Computed properties of Zr2CN4 (P-3m1)

This crystal was derived from Hf2CN4 (P-3m1; itself a constructed crystal) by replacing Hf by Zr.

VASP relaxed the cell in r2SCAN, with PBE PAW potentials (C, N, Zr_sv), a 520 eV cutoff, Gaussian smearing of 0.02 eV. That geometry also served for G0W0@r2SCAN (VASP).

Computing times, on virtual CPUs of a shared Intel Xeon server
Method | k-points | One run
r2SCAN (VASP) | 8×8×3 | not given
GLLB-SC (GPAW) | 8×8×3 | 74 s on 2 CPUs
HLE17 (VASP) | 8×8×3 | not given
PBE0 (Quantum ESPRESSO) | 4×4×2 | not given
HSE06 (VASP) | 4×4×2 | not given
G0W0@r2SCAN (VASP) | 6×6×2 | not given
QSGW (VASP) | 3×3×1 | not given
G0W0+BSE (VASP) | 12×12×5 | not given
One run is the wall time to compute the 7-atom cell from scratch, at fixed geometry with those k-points, plus any analysis of its bands, orbitals and charges, which differs between methods. The time of a method with +BSE in its name includes its semilocal bands and screening, but not the run whose gap it borrows.

The G0W0@r2SCAN gap is rough, as its basis and k-mesh aren't fully converged. The formation energy's elemental references include diamond-cubic C. A mobility here is the drift mobility that phonons alone allow, with no impurities, defects or alloy disorder; a Hall mobility can be 0.6 to 2 times that. It is from the Boltzmann equation at the r2SCAN geometry, with bands fitted to a separate HSE06 run and spin–orbit coupling added. The phonons and couplings are PBEsol's, as the program for them takes no meta-GGA. The phonons are adjusted to match the speeds of sound and zone-centre vibrations of r2SCAN (VASP), and PBEsol's permittivity is lowered by a rule tuned to measured ones. In tests with r2SCAN the mobility was 0.7 to 1.2 times the highest measured one for the purest crystals (Si, Ge, GaAs and InP). Across 33 crystals this ratio was typically 1.3, as it was with PBEsol, and between 0.8 and 5 in four cases out of five. A change of under about 10% can be numerical.

The crystal is trigonal (P-3m1). Its primitive cell in POSCAR format:
Zr2CN4
1.0
3.5525 0 0
-1.7762 3.0765 0
0 0 8.0569
C N Zr
1 4 2
Direct
0 0 0
0 0 0.1524
0 0 0.8476
0.3333 0.6667 0.6057
0.6667 0.3333 0.3943
0.3333 0.6667 0.3349
0.6667 0.3333 0.6651

At 0 K, r2SCAN finds no imaginary vibration at the zone centre.

Method | Band gap (eV) | Formation energy (eV/atom) | Volume per atom (Å³) | Electron mobility at 300 K (mean over directions), in cm²/(V s)
r2SCAN | 2.33 | −1.347 | 12.58 | 35.6
G0W0@r2SCAN | 2.93 | n/a | n/a | n/a

In r2SCAN the gap is indirect; the valence edge is mainly N p; the conduction edge is mainly Zr d. QSGW tends to overestimate gaps. The self-consistent QSGW in the program VASP gives a band gap of 3.48 eV. PBE0 typically makes a semiconductor's gap 0.5 eV too wide. The hybrid PBE0 in the program Quantum ESPRESSO disagrees on the band gap, giving 3.76 eV. GLLB-SC in the program GPAW disagrees on the band gap, giving 3.76 eV. Excitons were added by the Bethe-Salpeter equation (G0W0+BSE, in VASP), on r2SCAN bands moved rigidly to the gap of G0W0@r2SCAN. In tests, such excitons' binding energies lay 10 to 90% above those of published calculations. The ions are held still. In a polar crystal their screening weakens the real binding, at times severalfold if it is well under 1 eV. The equation's k-mesh and limited bands can put its refractive index 5% off, or 10% near the absorption edge. Too narrow a borrowed gap puts the excitons too low by as much, and an index too high. In G0W0+BSE, the lowest direct exciton's binding energy is 0.29 eV and the mean refractive index at 589 nm is 2.71. The binding energy counts from the smallest direct gap, and that exciton is dark or weak.